Relaxed structures: P63/mmc MoSe2(0001) on P63/mmc BaAgP(0001)

7 cells of MoSe2(0001) on 4 of BaAgP(0001), with [41-50] along [1-210]; the film is strained by +2.4% and +2.4% in the plane and −1.0% along its normal. The learned potential PET-MAD placed the film on the substrate, for up to three pairs of terminations. DFT then relaxed up to 6 Å on each side of the interface, with the rest of the substrate held and the rest of the film rigid, and the same atoms of each slab alone.

The interface (20 Ag, 20 Ba, 28 Mo, 20 P and 56 Se atoms), relaxed in r2SCAN+rVV10:
144
Lattice="4.4837 7.7661 0 -8.9675 0 0 0 0 60.48" pbc="T T F"
Ba -4.486 0.079 6.72
Ba -0.002 0.079 6.72
Ag -4.486 5.013 8.363
Ag -0.002 5.013 8.363
P -2.243 6.474 8.413
P 2.241 6.474 8.413
Ag -6.725 1.42 8.621
Ag -2.241 1.42 8.621
P -4.484 2.541 8.762
P -0.001 2.541 8.762
Ba -2.244 3.928 10.754
Ba 2.24 3.928 10.754
Ba -4.487 7.725 10.782
Ba -0.003 7.725 10.782
P -6.726 1.294 12.987
P -2.242 1.294 12.987
Ag -4.484 2.589 12.987
Ag 0 2.589 12.987
P -4.484 5.177 12.987
P 0 5.177 12.987
Ag -2.242 6.472 12.987
Ag 2.242 6.472 12.987
Ba -4.484 0 15.204
Ba 0 0 15.204
Ba -2.242 3.883 15.204
Ba 2.242 3.883 15.204
Ag -6.726 1.294 17.42
Ag -2.242 1.294 17.42
P -4.484 2.589 17.42
P 0 2.589 17.42
Ag -4.484 5.177 17.42
Ag 0 5.177 17.42
P -2.242 6.472 17.42
P 2.242 6.472 17.42
Ba -4.484 0 19.636
Ba 0 0 19.636
Ba -2.242 3.883 19.636
Ba 2.242 3.883 19.636
P -6.726 1.294 21.852
P -2.242 1.294 21.852
Ag -4.484 2.589 21.852
Ag 0 2.589 21.852
P -4.484 5.177 21.852
P 0 5.177 21.852
Ag -2.242 6.472 21.852
Ag 2.242 6.472 21.852
Ba -4.493 0.043 24.14
Ba 0.012 0.048 24.135
Ba -6.743 3.835 24.099
Ba -2.253 3.837 24.106
P 2.218 6.415 26.081
P -2.259 6.417 26.155
P -4.516 2.594 26.323
Ag -4.48 5.301 26.27
Ag -0.02 5.284 26.303
P -0.009 2.598 26.36
Ag -2.189 1.142 26.451
Ag -6.692 1.167 26.499
Ba -2.295 3.828 28.274
Ba 2.272 4.014 28.263
Se -5.082 0.582 31.03
Se -1.869 1.67 31.041
Se -4.439 3.914 31.046
Se -3.789 7.236 31.038
Se 1.304 2.763 31.096
Se -1.191 5.057 31.085
Se 1.976 6.135 31.054
Mo -3.17 0.215 32.661
Mo 0.032 1.29 32.681
Mo -5.709 2.411 32.669
Mo -2.5 3.532 32.655
Mo 0.71 4.647 32.689
Mo -5.067 5.77 32.668
Mo -1.879 6.893 32.676
Se -5.071 0.585 34.302
Se -1.884 1.69 34.29
Se 1.335 2.782 34.3
Se -4.423 3.907 34.277
Se -1.228 5.021 34.29
Se 1.981 6.138 34.296
Se -3.794 7.229 34.309
Se -3.149 0.204 37.503
Se 0.053 1.314 37.503
Se -5.712 2.423 37.503
Se -2.509 3.533 37.503
Se 0.694 4.642 37.503
Se -5.071 5.752 37.503
Se -1.868 6.861 37.503
Mo -5.07 0.575 39.138
Mo -1.868 1.684 39.138
Mo 1.335 2.794 39.138
Mo -4.43 3.903 39.138
Mo -1.227 5.013 39.138
Mo 1.975 6.122 39.138
Mo -3.789 7.231 39.138
Se -3.149 0.204 40.774
Se 0.054 1.313 40.774
Se -5.711 2.422 40.774
Se -2.509 3.532 40.774
Se 0.694 4.641 40.774
Se -5.071 5.751 40.774
Se -1.868 6.86 40.774
Se -5.069 0.571 44.004
Se -1.867 1.681 44.004
Se 1.336 2.79 44.004
Se -4.429 3.9 44.004
Se -1.226 5.009 44.004
Se 1.976 6.119 44.004
Se -3.788 7.228 44.004
Mo -3.148 0.201 45.638
Mo 0.054 1.311 45.638
Mo -5.71 2.42 45.638
Mo -2.508 3.53 45.638
Mo 0.695 4.639 45.638
Mo -5.07 5.748 45.638
Mo -1.867 6.858 45.638
Se -5.069 0.572 47.272
Se -1.866 1.681 47.272
Se 1.337 2.791 47.272
Se -4.428 3.9 47.272
Se -1.226 5.01 47.272
Se 1.977 6.119 47.272
Se -3.788 7.229 47.272
Se -3.155 0.202 50.51
Se 0.047 1.311 50.51
Se -5.718 2.421 50.51
Se -2.515 3.53 50.51
Se 0.688 4.639 50.51
Se -5.077 5.749 50.51
Se -1.874 6.858 50.51
Mo -5.077 0.573 52.135
Mo -1.874 1.683 52.135
Mo 1.329 2.792 52.135
Mo -4.436 3.902 52.135
Mo -1.234 5.011 52.135
Mo 1.969 6.12 52.135
Mo -3.796 7.23 52.135
Se -3.154 0.204 53.765
Se 0.048 1.313 53.765
Se -5.716 2.423 53.765
Se -2.514 3.532 53.765
Se 0.689 4.642 53.765
Se -5.076 5.751 53.765
Se -1.873 6.861 53.765

The strained slab of P63/mmc MoSe2(0001) alone (28 Mo and 56 Se atoms), relaxed in r2SCAN+rVV10:
84
Lattice="4.4837 7.7661 0 -8.9675 0 0 0 0 35.84" pbc="T T F"
Se -5.078 0.571 6.548
Se -1.875 1.681 6.548
Se 1.328 2.79 6.548
Se -4.437 3.899 6.548
Se -1.235 5.009 6.548
Se 1.968 6.118 6.548
Se -3.797 7.228 6.548
Mo -3.155 0.202 8.177
Mo 0.048 1.311 8.177
Mo -5.717 2.421 8.177
Mo -2.515 3.53 8.177
Mo 0.688 4.64 8.177
Mo -5.077 5.749 8.177
Mo -1.874 6.858 8.177
Se -5.077 0.571 9.808
Se -1.875 1.68 9.808
Se 1.328 2.79 9.808
Se -4.437 3.899 9.808
Se -1.234 5.009 9.808
Se 1.968 6.118 9.808
Se -3.796 7.228 9.808
Se -3.149 0.193 13.035
Se 0.054 1.302 13.035
Se -5.711 2.412 13.035
Se -2.508 3.521 13.035
Se 0.694 4.63 13.035
Se -5.071 5.74 13.035
Se -1.868 6.849 13.035
Mo -5.07 0.563 14.67
Mo -1.867 1.672 14.67
Mo 1.335 2.782 14.67
Mo -4.43 3.891 14.67
Mo -1.227 5.001 14.67
Mo 1.976 6.11 14.67
Mo -3.789 7.22 14.67
Se -3.149 0.192 16.306
Se 0.054 1.301 16.306
Se -5.711 2.411 16.306
Se -2.508 3.52 16.306
Se 0.695 4.63 16.306
Se -5.07 5.739 16.306
Se -1.867 6.848 16.306
Se -5.069 0.56 19.536
Se -1.866 1.669 19.536
Se 1.336 2.779 19.536
Se -4.429 3.888 19.536
Se -1.226 4.997 19.536
Se 1.977 6.107 19.536
Se -3.788 7.216 19.536
Mo -3.148 0.189 21.17
Mo 0.055 1.299 21.17
Mo -5.71 2.408 21.17
Mo -2.507 3.518 21.17
Mo 0.695 4.627 21.17
Mo -5.07 5.737 21.17
Mo -1.867 6.846 21.17
Se -5.068 0.56 22.804
Se -1.866 1.67 22.804
Se 1.337 2.779 22.804
Se -4.428 3.889 22.804
Se -1.225 4.998 22.804
Se 1.977 6.107 22.804
Se -3.787 7.217 22.804
Se -3.155 0.19 26.042
Se 0.048 1.299 26.042
Se -5.717 2.409 26.042
Se -2.514 3.518 26.042
Se 0.688 4.628 26.042
Se -5.077 5.737 26.042
Se -1.874 6.847 26.042
Mo -5.076 0.562 27.667
Mo -1.874 1.671 27.667
Mo 1.329 2.78 27.667
Mo -4.436 3.89 27.667
Mo -1.233 4.999 27.667
Mo 1.969 6.109 27.667
Mo -3.795 7.218 27.667
Se -3.154 0.192 29.297
Se 0.049 1.301 29.297
Se -5.716 2.411 29.297
Se -2.513 3.52 29.297
Se 0.689 4.63 29.297
Se -5.075 5.739 29.297
Se -1.873 6.849 29.297
